Relaxed structures from a DFT study of an adlayer of NH2 on Si-terminated Mo5Si3(110)

They can include metastable forms and reference structures, such as a clean host or a free molecule. Learned potentials proposed many of the starting structures, and made any amorphous part.

A slab (H2Mo30NSi24), relaxed in rev-vdW-DF2 with the first 21 atoms held:
57
Lattice="10.0396 0 0 -0.743 10.012 0 0 0 22.5" pbc="T T F"
Si 9.141 0.834 6
Si 7.344 2.503 6
Si 5.547 4.172 6
Si 3.75 5.84 6
Si 1.953 7.509 6
Si 0.156 9.178 6
Mo 6.842 0.161 7.01
Mo 1.4 1.508 7.01
Mo 3.248 3.498 7.01
Mo 7.846 4.845 7.01
Mo -0.346 6.835 7.01
Mo 4.251 8.183 7.01
Si 4.121 0.834 7.129
Si 0.527 4.172 7.129
Si 6.973 7.509 7.129
Mo 8.93 2.409 8.058
Mo 5.758 2.597 8.058
Mo 5.335 5.746 8.058
Mo 2.164 5.935 8.058
Mo 1.741 9.083 8.058
Mo 8.61 9.272 8.058
Mo 5.002 0.016 9.429
Si 0.772 0.832 9.382
Si 7.47 0.836 9.382
Mo 3.24 1.652 9.429
Mo 1.413 3.349 9.408
Si 3.875 4.174 9.382
Si 7.225 4.177 9.395
Mo -0.363 4.998 9.447
Mo 7.863 6.682 9.447
Si 0.274 7.503 9.395
Si 3.624 7.507 9.382
Mo 6.087 8.332 9.408
Mo 8.928 2.446 10.739
Mo 5.758 2.597 10.726
Mo 5.373 5.747 10.739
Mo 2.127 5.934 10.739
Mo 1.741 9.083 10.726
Mo 8.612 9.235 10.739
Mo 6.833 0.166 11.733
Mo 1.409 1.503 11.733
Mo 3.255 3.49 11.733
Mo 4.246 8.191 11.733
Si 4.121 0.834 11.84
Si 0.607 4.098 11.77
Si 6.893 7.583 11.77
Mo 7.874 4.875 11.894
Mo -0.374 6.805 11.894
Si 9.141 0.834 12.74
Si 3.75 5.84 12.74
Si 7.337 2.483 12.773
Si 5.527 4.163 12.773
Si 1.973 7.517 12.773
Si 0.162 9.198 12.773
N 8.769 5.84 13.591
H 9.375 5.275 14.192
H 8.161 6.402 14.192

A slab (H2Mo30NSi24), relaxed in rev-vdW-DF2 with the first 21 atoms held:
57
Lattice="10.0396 0 0 -0.743 10.012 0 0 0 22.5" pbc="T T F"
Si 9.141 0.834 6
Si 7.344 2.503 6
Si 5.547 4.172 6
Si 3.75 5.84 6
Si 1.953 7.509 6
Si 0.156 9.178 6
Mo 6.842 0.161 7.01
Mo 1.4 1.508 7.01
Mo 3.248 3.498 7.01
Mo 7.846 4.845 7.01
Mo -0.346 6.835 7.01
Mo 4.251 8.183 7.01
Si 4.121 0.834 7.129
Si 0.527 4.172 7.129
Si 6.973 7.509 7.129
Mo 8.93 2.409 8.058
Mo 5.758 2.597 8.058
Mo 5.335 5.746 8.058
Mo 2.164 5.935 8.058
Mo 1.741 9.083 8.058
Mo 8.61 9.272 8.058
Mo 5.011 0.016 9.42
Si 0.781 0.832 9.38
Si 7.478 0.837 9.381
Mo 3.242 1.656 9.425
Mo 1.407 3.351 9.422
Si 3.868 4.156 9.404
Si 7.22 4.175 9.389
Mo -0.349 4.989 9.43
Mo 7.855 6.688 9.434
Si 0.278 7.503 9.381
Si 3.628 7.496 9.373
Mo 6.095 8.326 9.428
Mo 8.973 2.435 10.732
Mo 5.758 2.582 10.743
Mo 5.343 5.753 10.745
Mo 2.158 5.894 10.738
Mo 1.757 9.097 10.708
Mo 8.598 9.255 10.729
Mo 6.851 0.161 11.733
Mo 1.427 1.521 11.735
Mo -0.359 6.815 11.743
Mo 4.263 8.233 11.696
Si 4.123 0.828 11.796
Mo 3.26 3.465 11.826
Mo 7.911 4.882 11.752
Si 6.964 7.521 11.842
Si 0.563 4.16 11.852
Si 7.407 2.512 12.734
Si 1.953 7.521 12.732
Si 0.172 9.183 12.749
Si 9.162 0.828 12.755
Si 5.643 4.201 12.788
Si 3.752 5.938 12.758
N 4.432 3.334 13.846
H 4.688 2.376 14.117
H 4.023 3.835 14.637

A slab (H8Mo30N4Si24), relaxed in rev-vdW-DF2 with the first 21 atoms held:
66
Lattice="10.0396 0 0 -0.743 10.012 0 0 0 22.5" pbc="T T F"
Si 9.141 0.834 6
Si 7.344 2.503 6
Si 5.547 4.172 6
Si 3.75 5.84 6
Si 1.953 7.509 6
Si 0.156 9.178 6
Mo 6.842 0.161 7.01
Mo 1.4 1.508 7.01
Mo 3.248 3.498 7.01
Mo 7.846 4.845 7.01
Mo -0.346 6.835 7.01
Mo 4.251 8.183 7.01
Si 4.121 0.834 7.129
Si 0.527 4.172 7.129
Si 6.973 7.509 7.129
Mo 8.93 2.409 8.058
Mo 5.758 2.597 8.058
Mo 5.335 5.746 8.058
Mo 2.164 5.935 8.058
Mo 1.741 9.083 8.058
Mo 8.61 9.272 8.058
Si 0.775 0.842 9.398
Si 7.467 0.826 9.398
Mo 3.23 1.674 9.421
Mo 1.423 3.344 9.412
Si 3.88 4.19 9.403
Si 7.208 4.186 9.4
Mo -0.369 5.004 9.424
Mo 7.868 6.677 9.423
Si 0.292 7.495 9.4
Si 3.619 7.491 9.403
Mo 6.077 8.337 9.412
Mo 4.269 10.007 9.421
Mo 5.77 2.58 10.733
Mo 1.73 9.101 10.733
Mo 8.929 2.408 10.75
Mo 5.348 5.753 10.807
Mo 2.151 5.928 10.806
Mo 8.61 9.273 10.75
Si 4.121 0.834 11.695
Si 0.532 4.164 11.684
Si 6.967 7.517 11.684
Mo 6.815 0.124 11.894
Mo 1.428 1.544 11.894
Mo 3.243 3.457 11.855
Mo 7.879 4.867 11.887
Mo -0.38 6.814 11.887
Mo 4.256 8.224 11.855
Si 9.141 0.834 12.784
Si 7.346 2.494 12.784
Si 5.549 4.108 12.761
Si 1.951 7.572 12.761
Si 0.153 9.187 12.784
Si 3.75 5.841 12.89
N 2.324 2.538 13.583
N 8.769 5.841 13.591
N 5.176 9.142 13.583
H 2.917 1.972 14.194
H 1.714 3.113 14.17
H 9.378 5.279 14.191
H 8.159 6.402 14.19
H 5.784 8.566 14.169
H 4.583 9.708 14.194
N 3.755 5.84 14.635
H 3.824 4.989 15.187
H 3.653 6.688 15.187

A slab (H8Mo30N4Si24), relaxed in rev-vdW-DF2 with the first 21 atoms held:
66
Lattice="10.0396 0 0 -0.743 10.012 0 0 0 22.5" pbc="T T F"
Si 9.141 0.834 6
Si 7.344 2.503 6
Si 5.547 4.172 6
Si 3.75 5.84 6
Si 1.953 7.509 6
Si 0.156 9.178 6
Mo 6.842 0.161 7.01
Mo 1.4 1.508 7.01
Mo 3.248 3.498 7.01
Mo 7.846 4.845 7.01
Mo -0.346 6.835 7.01
Mo 4.251 8.183 7.01
Si 4.121 0.834 7.129
Si 0.527 4.172 7.129
Si 6.973 7.509 7.129
Mo 8.93 2.409 8.058
Mo 5.758 2.597 8.058
Mo 5.335 5.746 8.058
Mo 2.164 5.935 8.058
Mo 1.741 9.083 8.058
Mo 8.61 9.272 8.058
Mo 5.016 0.006 9.413
Si 0.774 0.83 9.4
Si 7.467 0.834 9.403
Mo 3.224 1.665 9.42
Mo 1.419 3.337 9.421
Si 3.867 4.172 9.397
Si 7.215 4.17 9.4
Mo -0.371 5 9.421
Mo 7.868 6.676 9.42
Si 0.28 7.503 9.397
Si 3.618 7.501 9.392
Mo 6.08 8.34 9.412
Mo 5.356 5.722 10.732
Mo 1.715 9.102 10.731
Mo 8.926 2.405 10.759
Mo 5.751 2.602 10.766
Mo 2.147 5.916 10.789
Mo 8.615 9.266 10.766
Si 4.123 0.816 11.686
Si 0.52 4.164 11.689
Si 6.954 7.51 11.686
Mo 4.261 8.193 11.831
Mo 6.811 0.128 11.893
Mo 1.421 1.517 11.887
Mo 3.22 3.442 11.862
Mo 7.853 4.868 11.887
Mo -0.399 6.804 11.862
Si 9.136 0.826 12.795
Si 7.336 2.498 12.795
Si 5.523 4.181 12.823
Si 3.729 5.833 12.79
Si 1.948 7.489 12.789
Si 0.167 9.155 12.823
N 2.316 2.501 13.586
N 8.768 5.832 13.586
N 5.144 9.143 13.574
H 2.922 1.945 14.194
H 1.679 3.04 14.178
H 9.353 5.237 14.177
H 8.17 6.397 14.193
H 5.766 8.595 14.172
H 4.551 9.723 14.172
N 2.593 6.394 14.279
H 1.951 5.702 14.694
H 3.071 6.91 15.025

A slab (H8Mo30N4Si24), relaxed in rev-vdW-DF2 with the first 21 atoms held:
66
Lattice="10.0396 0 0 -0.743 10.012 0 0 0 22.5" pbc="T T F"
Si 9.141 0.834 6
Si 7.344 2.503 6
Si 5.547 4.172 6
Si 3.75 5.84 6
Si 1.953 7.509 6
Si 0.156 9.178 6
Mo 6.842 0.161 7.01
Mo 1.4 1.508 7.01
Mo 3.248 3.498 7.01
Mo 7.846 4.845 7.01
Mo -0.346 6.835 7.01
Mo 4.251 8.183 7.01
Si 4.121 0.834 7.129
Si 0.527 4.172 7.129
Si 6.973 7.509 7.129
Mo 8.93 2.409 8.058
Mo 5.758 2.597 8.058
Mo 5.335 5.746 8.058
Mo 2.164 5.935 8.058
Mo 1.741 9.083 8.058
Mo 8.61 9.272 8.058
Mo 5.018 0.002 9.415
Si 0.758 0.828 9.396
Si 7.485 0.841 9.396
Mo 3.224 1.667 9.415
Mo 1.416 3.346 9.424
Si 3.879 4.189 9.396
Si 7.22 4.171 9.39
Mo -0.357 4.993 9.408
Mo 7.857 6.688 9.408
Si 0.28 7.509 9.39
Si 3.621 7.491 9.396
Mo 6.083 8.335 9.424
Mo 5.743 2.581 10.713
Mo 1.757 9.1 10.714
Mo 8.961 2.409 10.801
Mo 5.333 5.777 10.801
Mo 2.166 5.903 10.8
Mo 8.578 9.272 10.8
Si 4.122 0.835 11.701
Si 0.456 4.237 11.745
Mo 7.848 4.847 11.735
Mo -0.348 6.833 11.735
Si 7.043 7.443 11.745
Mo 6.798 0.139 11.839
Mo 1.446 1.529 11.839
Mo 3.231 3.452 11.839
Mo 4.27 8.229 11.839
Si 7.293 2.504 12.742
Si 5.552 4.121 12.742
Si 1.949 7.56 12.742
Si 0.206 9.177 12.742
Si 9.142 0.835 12.888
Si 3.75 5.841 12.888
N 2.262 2.561 13.557
N 5.237 9.12 13.557
H 1.629 3.143 14.114
H 5.865 8.533 14.115
H 2.846 2.018 14.197
H 4.652 9.663 14.196
N 9.137 0.852 14.63
N 3.766 5.839 14.63
H -0.053 0.787 15.185
H 8.281 0.822 15.177
H 3.801 4.984 15.178
H 3.641 6.682 15.183

A slab (H12Mo30N6Si24), relaxed in rev-vdW-DF2 with the first 21 atoms held:
72
Lattice="10.0396 0 0 -0.743 10.012 0 0 0 22.5" pbc="T T F"
Si 9.141 0.834 6
Si 7.344 2.503 6
Si 5.547 4.172 6
Si 3.75 5.84 6
Si 1.953 7.509 6
Si 0.156 9.178 6
Mo 6.842 0.161 7.01
Mo 1.4 1.508 7.01
Mo 3.248 3.498 7.01
Mo 7.846 4.845 7.01
Mo -0.346 6.835 7.01
Mo 4.251 8.183 7.01
Si 4.121 0.834 7.129
Si 0.527 4.172 7.129
Si 6.973 7.509 7.129
Mo 8.93 2.409 8.058
Mo 5.758 2.597 8.058
Mo 5.335 5.746 8.058
Mo 2.164 5.935 8.058
Mo 1.741 9.083 8.058
Mo 8.61 9.272 8.058
Mo 5.01 -0.001 9.409
Si 0.751 0.833 9.401
Si 7.491 0.835 9.402
Mo 3.232 1.67 9.409
Mo 1.416 3.337 9.408
Si 3.897 4.172 9.402
Si 7.197 4.171 9.401
Mo -0.362 5.007 9.409
Mo 7.861 6.674 9.409
Si 0.303 7.51 9.402
Si 3.603 7.508 9.401
Mo 6.084 8.345 9.409
Mo 8.926 2.431 10.793
Mo 5.762 2.575 10.791
Mo 5.332 5.768 10.793
Mo 2.168 5.912 10.791
Mo 1.738 9.106 10.793
Mo 8.614 9.249 10.791
Si 4.122 0.836 11.681
Si 0.528 4.173 11.681
Si 6.973 7.51 11.681
Mo 6.83 0.127 11.848
Mo 1.414 1.543 11.843
Mo 3.235 3.465 11.847
Mo 7.86 4.881 11.843
Mo -0.359 6.802 11.848
Mo 4.265 8.218 11.843
Si 9.144 0.834 12.74
Si 5.549 4.171 12.74
Si 1.955 7.508 12.741
Si 7.348 2.508 12.907
Si 3.754 5.845 12.908
Si 0.16 9.182 12.908
N 2.321 2.501 13.564
N 8.765 5.839 13.564
N 5.171 9.177 13.565
H 2.909 1.917 14.164
H 1.711 3.064 14.163
H 9.354 5.256 14.164
H 8.156 6.403 14.162
H 5.76 8.594 14.165
H 4.563 9.742 14.163
N 7.401 2.509 14.659
N 3.809 5.844 14.66
N 0.215 9.183 14.66
H 7.36 1.643 15.192
H 7.152 3.336 15.199
H 3.745 4.977 15.188
H 3.536 6.666 15.196
H 0.161 8.315 15.19
H -0.05 10.006 15.198

A slab (H12Mo30N6Si24), relaxed in rev-vdW-DF2 with the first 21 atoms held:
72
Lattice="10.0396 0 0 -0.743 10.012 0 0 0 22.5" pbc="T T F"
Si 9.141 0.834 6
Si 7.344 2.503 6
Si 5.547 4.172 6
Si 3.75 5.84 6
Si 1.953 7.509 6
Si 0.156 9.178 6
Mo 6.842 0.161 7.01
Mo 1.4 1.508 7.01
Mo 3.248 3.498 7.01
Mo 7.846 4.845 7.01
Mo -0.346 6.835 7.01
Mo 4.251 8.183 7.01
Si 4.121 0.834 7.129
Si 0.527 4.172 7.129
Si 6.973 7.509 7.129
Mo 8.93 2.409 8.058
Mo 5.758 2.597 8.058
Mo 5.335 5.746 8.058
Mo 2.164 5.935 8.058
Mo 1.741 9.083 8.058
Mo 8.61 9.272 8.058
Mo 5.017 0.011 9.405
Si 0.783 0.841 9.393
Si 7.459 0.863 9.405
Mo 3.233 1.667 9.416
Mo 1.433 3.351 9.418
Si 7.191 4.135 9.41
Si 3.898 4.179 9.404
Mo 9.665 4.993 9.397
Mo 7.865 6.675 9.404
Si 0.293 7.513 9.395
Si 3.626 7.494 9.398
Mo 6.077 8.343 9.418
Mo 8.616 9.262 10.705
Mo 8.952 2.41 10.79
Mo 5.35 5.752 10.782
Mo 2.137 5.947 10.776
Mo 1.753 9.097 10.808
Mo 5.738 2.575 10.901
Si 4.128 0.83 11.681
Si 0.519 4.191 11.677
Si 6.98 7.515 11.688
Mo 3.203 3.507 11.839
Mo 7.868 4.873 11.812
Mo -0.399 6.824 11.842
Mo 4.285 8.207 11.843
Mo 6.847 0.121 11.864
Mo 1.433 1.547 11.864
Si 9.145 0.749 12.736
Si 3.731 5.858 12.723
Si 0.106 9.167 12.757
Si 7.457 2.539 12.893
Si 5.57 4.235 12.909
Si 1.945 7.517 12.897
N 2.35 2.51 13.567
N 8.771 5.815 13.556
N 5.146 9.196 13.569
H 9.421 5.282 14.14
H 4.528 9.771 14.147
H 2.971 1.945 14.152
H 1.741 3.057 14.181
H 8.154 6.351 14.171
H 5.734 8.635 14.189
N 1.935 7.483 14.645
N 7.719 2.546 14.652
N 5.415 4.327 14.659
H 8.283 3.307 15.034
H 4.472 4.209 15.028
H 7.943 1.662 15.109
H 6.098 3.783 15.193
H 2.79 7.536 15.194
H 1.085 7.622 15.187

A slab (H12Mo30N6Si24), relaxed in rev-vdW-DF2 with the first 21 atoms held:
72
Lattice="10.0396 0 0 -0.743 10.012 0 0 0 22.5" pbc="T T F"
Si 9.141 0.834 6
Si 7.344 2.503 6
Si 5.547 4.172 6
Si 3.75 5.84 6
Si 1.953 7.509 6
Si 0.156 9.178 6
Mo 6.842 0.161 7.01
Mo 1.4 1.508 7.01
Mo 3.248 3.498 7.01
Mo 7.846 4.845 7.01
Mo -0.346 6.835 7.01
Mo 4.251 8.183 7.01
Si 4.121 0.834 7.129
Si 0.527 4.172 7.129
Si 6.973 7.509 7.129
Mo 8.93 2.409 8.058
Mo 5.758 2.597 8.058
Mo 5.335 5.746 8.058
Mo 2.164 5.935 8.058
Mo 1.741 9.083 8.058
Mo 8.61 9.272 8.058
Mo 5.006 0.002 9.404
Si 0.767 0.819 9.407
Si 7.479 0.835 9.397
Mo 3.225 1.66 9.416
Mo 1.415 3.333 9.419
Si 3.867 4.167 9.393
Si 7.215 4.16 9.395
Mo -0.358 5.011 9.396
Mo 7.87 6.68 9.406
Si 0.316 7.538 9.411
Si 3.587 7.516 9.402
Mo 6.071 8.338 9.416
Mo 5.344 5.742 10.708
Mo 8.912 2.437 10.771
Mo 5.744 2.586 10.808
Mo 2.166 5.916 10.805
Mo 8.601 9.254 10.771
Mo 1.76 9.106 10.901
Si 4.127 0.827 11.681
Si 0.511 4.171 11.678
Si 6.975 7.497 11.688
Mo 6.826 0.128 11.844
Mo 7.862 4.889 11.842
Mo -0.366 6.805 11.813
Mo 4.315 8.181 11.837
Mo 1.389 1.531 11.864
Mo 3.209 3.457 11.861
Si 9.124 0.861 12.711
Si 3.831 5.84 12.749
Si 5.554 4.228 12.755
Si 7.331 2.512 12.897
Si 1.935 7.443 12.902
Si 0.048 9.135 12.9
N 2.324 2.486 13.573
N 8.797 5.836 13.556
N 5.145 9.2 13.562
H 4.513 9.764 14.136
H 2.936 1.917 14.162
H 1.737 3.059 14.185
H 9.41 5.275 14.152
H 8.17 6.374 14.16
H 5.742 8.65 14.184
N 7.376 2.513 14.65
N 2.104 7.354 14.65
N -0.204 9.128 14.661
H 3.048 7.471 15.015
H 9.292 8.357 15.054
H -0.436 10.009 15.118
H 7.277 1.649 15.179
H 7.137 3.345 15.186
H 1.423 7.899 15.188

A slab (H12Mo30N6Si24), relaxed in rev-vdW-DF2 with the first 21 atoms held:
72
Lattice="10.0396 0 0 -0.743 10.012 0 0 0 22.5" pbc="T T F"
Si 9.141 0.834 6
Si 7.344 2.503 6
Si 5.547 4.172 6
Si 3.75 5.84 6
Si 1.953 7.509 6
Si 0.156 9.178 6
Mo 6.842 0.161 7.01
Mo 1.4 1.508 7.01
Mo 3.248 3.498 7.01
Mo 7.846 4.845 7.01
Mo -0.346 6.835 7.01
Mo 4.251 8.183 7.01
Si 4.121 0.834 7.129
Si 0.527 4.172 7.129
Si 6.973 7.509 7.129
Mo 8.93 2.409 8.058
Mo 5.758 2.597 8.058
Mo 5.335 5.746 8.058
Mo 2.164 5.935 8.058
Mo 1.741 9.083 8.058
Mo 8.61 9.272 8.058
Mo 5.014 0.005 9.408
Si 0.768 0.811 9.402
Si 7.467 0.833 9.399
Mo 3.227 1.658 9.397
Mo 1.418 3.335 9.418
Si 3.886 4.177 9.399
Si 7.197 4.163 9.402
Mo 9.667 4.998 9.418
Mo 7.86 6.678 9.397
Si 0.284 7.522 9.399
Si 3.614 7.496 9.391
Mo 6.079 8.338 9.408
Mo 8.927 2.406 10.731
Mo 5.751 2.58 10.811
Mo 5.358 5.732 10.794
Mo 2.137 5.906 10.758
Mo 1.726 9.106 10.794
Mo 8.593 9.264 10.811
Si 4.106 0.819 11.671
Si 0.515 4.159 11.703
Si 6.958 7.493 11.671
Mo 3.219 3.46 11.833
Mo -0.382 6.803 11.832
Mo 4.248 8.179 11.818
Mo 6.803 0.118 11.869
Mo 1.405 1.537 11.851
Mo 7.874 4.852 11.851
Si 9.142 0.885 12.777
Si 7.394 2.508 12.777
Si 3.676 5.805 12.764
Si 1.923 7.433 12.764
Si 5.522 4.162 12.902
Si 0.147 9.152 12.901
N 2.355 2.463 13.569
N 8.727 5.868 13.568
N 5.138 9.138 13.561
H 2.958 1.872 14.146
H 8.093 6.427 14.146
H 1.734 2.99 14.189
H 9.299 5.289 14.188
H 5.754 8.583 14.161
H 4.538 9.711 14.16
N 2.601 6.406 14.275
N 5.501 4.289 14.664
H 1.972 5.729 14.735
N 0.273 9.141 14.664
H 3.107 6.951 14.98
H 4.693 3.923 15.166
H 6.367 4.117 15.176
H -0.033 8.307 15.165
H 0.036 9.992 15.175

A slab (H16Mo30N8Si24), relaxed in rev-vdW-DF2 with the first 21 atoms held:
78
Lattice="10.0396 0 0 -0.743 10.012 0 0 0 22.5" pbc="T T F"
Si 9.141 0.834 6
Si 7.344 2.503 6
Si 5.547 4.172 6
Si 3.75 5.84 6
Si 1.953 7.509 6
Si 0.156 9.178 6
Mo 6.842 0.161 7.01
Mo 1.4 1.508 7.01
Mo 3.248 3.498 7.01
Mo 7.846 4.845 7.01
Mo -0.346 6.835 7.01
Mo 4.251 8.183 7.01
Si 4.121 0.834 7.129
Si 0.527 4.172 7.129
Si 6.973 7.509 7.129
Mo 8.93 2.409 8.058
Mo 5.758 2.597 8.058
Mo 5.335 5.746 8.058
Mo 2.164 5.935 8.058
Mo 1.741 9.083 8.058
Mo 8.61 9.272 8.058
Si 0.775 0.832 9.447
Si 7.466 0.844 9.394
Mo 3.229 1.653 9.39
Mo 1.423 3.327 9.438
Si 7.194 4.146 9.391
Si 3.877 4.173 9.378
Mo -0.364 4.992 9.395
Mo 7.875 6.675 9.401
Si 3.605 7.512 9.387
Si 0.298 7.552 9.402
Mo 6.077 8.34 9.423
Mo 4.265 10.011 9.393
Mo 5.353 5.741 10.734
Mo 2.136 5.935 10.731
Mo 8.907 2.425 10.776
Mo 8.623 9.258 10.812
Mo 5.724 2.567 10.851
Mo 1.756 9.113 10.922
Si 4.112 0.831 11.651
Si 0.541 4.15 11.702
Si 6.976 7.48 11.678
Mo 6.77 0.082 11.832
Mo 3.273 3.527 11.825
Mo 7.861 4.836 11.803
Mo -0.369 6.72 11.783
Mo 4.264 8.159 11.831
Mo 1.436 1.618 11.995
Si 8.984 0.806 12.694
Si 3.743 5.843 12.665
Si 7.266 2.487 12.879
Si 5.587 4.306 12.878
Si 1.918 7.388 12.873
Si 0.057 8.993 12.856
N 8.76 5.803 13.542
N 2.649 2.487 13.569
N 5.093 9.164 13.558
N 0.084 1.625 13.806
H 3.335 1.901 14.051
H 9.771 2.526 14.141
H 8.169 6.397 14.13
H 4.455 9.719 14.135
H 9.331 5.216 14.156
H 5.688 8.609 14.177
H 2.12 3.003 14.278
H 0.421 1.008 14.57
N 7.308 2.337 14.643
N 5.541 4.603 14.641
N -0.152 9.145 14.635
N 1.982 7.24 14.663
H 7.16 1.391 14.998
H 6.258 5.219 15.029
H 9.008 8.732 14.96
H 6.715 3.011 15.139
H 4.637 4.768 15.084
H 1.316 6.587 15.081
H 2.912 7.091 15.056
H 0.629 8.664 15.103

A slab (H16Mo30N8Si24), relaxed in rev-vdW-DF2 with the first 21 atoms held:
78
Lattice="10.0396 0 0 -0.743 10.012 0 0 0 22.5" pbc="T T F"
Si 9.141 0.834 6
Si 7.344 2.503 6
Si 5.547 4.172 6
Si 3.75 5.84 6
Si 1.953 7.509 6
Si 0.156 9.178 6
Mo 6.842 0.161 7.01
Mo 1.4 1.508 7.01
Mo 3.248 3.498 7.01
Mo 7.846 4.845 7.01
Mo -0.346 6.835 7.01
Mo 4.251 8.183 7.01
Si 4.121 0.834 7.129
Si 0.527 4.172 7.129
Si 6.973 7.509 7.129
Mo 8.93 2.409 8.058
Mo 5.758 2.597 8.058
Mo 5.335 5.746 8.058
Mo 2.164 5.935 8.058
Mo 1.741 9.083 8.058
Mo 8.61 9.272 8.058
Si 0.75 0.863 9.438
Si 7.467 0.852 9.395
Mo 3.235 1.668 9.389
Mo 1.425 3.337 9.431
Si 3.907 4.178 9.387
Si 7.163 4.161 9.399
Mo 9.668 4.988 9.411
Mo 7.856 6.662 9.403
Si 0.282 7.51 9.384
Si 3.625 7.502 9.387
Mo 6.09 8.351 9.413
Mo 4.266 10.009 9.402
Mo 2.149 5.914 10.726
Mo 8.917 2.425 10.784
Mo 5.729 2.566 10.848
Mo 5.325 5.774 10.818
Mo 1.728 9.118 10.757
Mo 8.635 9.246 10.814
Si 4.096 0.82 11.659
Si 0.558 4.142 11.712
Si 6.974 7.481 11.668
Mo 6.756 0.073 11.823
Mo 3.277 3.509 11.81
Mo 7.888 4.827 11.791
Mo -0.364 6.744 11.817
Mo 4.23 8.162 11.848
Mo 1.451 1.581 12.012
Si 8.977 0.775 12.692
Si 1.926 7.5 12.651
Si 0.175 9.074 12.846
Si 7.266 2.462 12.874
Si 5.585 4.307 12.885
Si 3.576 5.798 12.889
N 8.735 5.82 13.546
N 2.645 2.496 13.581
N 5.133 9.135 13.562
N 0.059 1.6 13.825
H 3.355 1.953 14.077
H 9.734 2.51 14.125
H 8.126 6.418 14.113
H 9.326 5.27 14.175
H 5.74 8.564 14.155
H 4.525 9.693 14.167
H 2.085 2.996 14.278
H 0.329 1.022 14.632
N 7.295 2.281 14.635
N 5.75 4.606 14.627
N 3.18 5.781 14.64
N 0.154 9.136 14.653
H 6.633 5.055 14.879
H 7.175 1.323 14.969
H 2.647 4.993 15.011
H 6.683 2.936 15.136
H 4.955 5.082 15.069
H 2.895 6.655 15.081
H -0.038 8.219 15.062
H 1.033 9.477 15.056

A slab (H16Mo30N8Si24), relaxed in rev-vdW-DF2 with the first 21 atoms held:
78
Lattice="10.0396 0 0 -0.743 10.012 0 0 0 22.5" pbc="T T F"
Si 9.141 0.834 6
Si 7.344 2.503 6
Si 5.547 4.172 6
Si 3.75 5.84 6
Si 1.953 7.509 6
Si 0.156 9.178 6
Mo 6.842 0.161 7.01
Mo 1.4 1.508 7.01
Mo 3.248 3.498 7.01
Mo 7.846 4.845 7.01
Mo -0.346 6.835 7.01
Mo 4.251 8.183 7.01
Si 4.121 0.834 7.129
Si 0.527 4.172 7.129
Si 6.973 7.509 7.129
Mo 8.93 2.409 8.058
Mo 5.758 2.597 8.058
Mo 5.335 5.746 8.058
Mo 2.164 5.935 8.058
Mo 1.741 9.083 8.058
Mo 8.61 9.272 8.058
Mo 5.011 0.017 9.399
Si 0.768 0.832 9.449
Si 7.505 0.866 9.406
Mo 3.212 1.66 9.426
Mo 1.41 3.342 9.387
Si 7.236 4.143 9.386
Si 3.881 4.176 9.366
Mo -0.37 4.994 9.39
Mo 7.868 6.68 9.426
Si 0.274 7.522 9.395
Si 3.623 7.5 9.386
Mo 6.08 8.353 9.415
Mo 5.763 2.582 10.738
Mo 5.357 5.773 10.733
Mo 2.131 5.935 10.765
Mo 1.76 9.065 10.776
Mo 8.604 9.282 10.831
Mo 8.955 2.425 10.912
Si 0.538 4.166 11.647
Si 4.102 0.861 11.697
Si 6.96 7.515 11.696
Mo 6.744 0.155 11.792
Mo 3.271 3.532 11.783
Mo 7.832 4.852 11.823
Mo 4.249 8.217 11.823
Mo -0.381 6.738 11.851
Mo 1.503 1.551 11.996
Si 5.546 4.251 12.736
Si 3.838 5.887 12.729
Si 0.164 9.001 12.712
Si 8.991 0.747 12.862
Si 7.221 2.499 12.882
Si 1.96 7.393 12.881
N 2.319 2.83 13.561
N 8.766 5.747 13.564
N 5.154 9.195 13.555
N 1.636 0.193 13.822
H 1.684 3.462 14.056
H 9.36 5.151 14.148
H 5.789 8.65 14.147
H 1.853 9.995 14.107
H 8.19 6.329 14.179
H 4.542 9.745 14.164
H 2.879 2.332 14.259
N 4.879 5.297 14.262
H 1.01 0.494 14.592
N 9.145 0.554 14.648
N 1.964 7.19 14.644
N 7.036 2.533 14.672
H 5.496 5.99 14.716
H 4.335 4.789 14.966
H 8.034 9.66 14.957
H 8.589 1.292 15.102
H 6.418 1.831 15.085
H 6.888 3.441 15.112
H 1.085 7.232 15.162
H 2.749 7.533 15.198
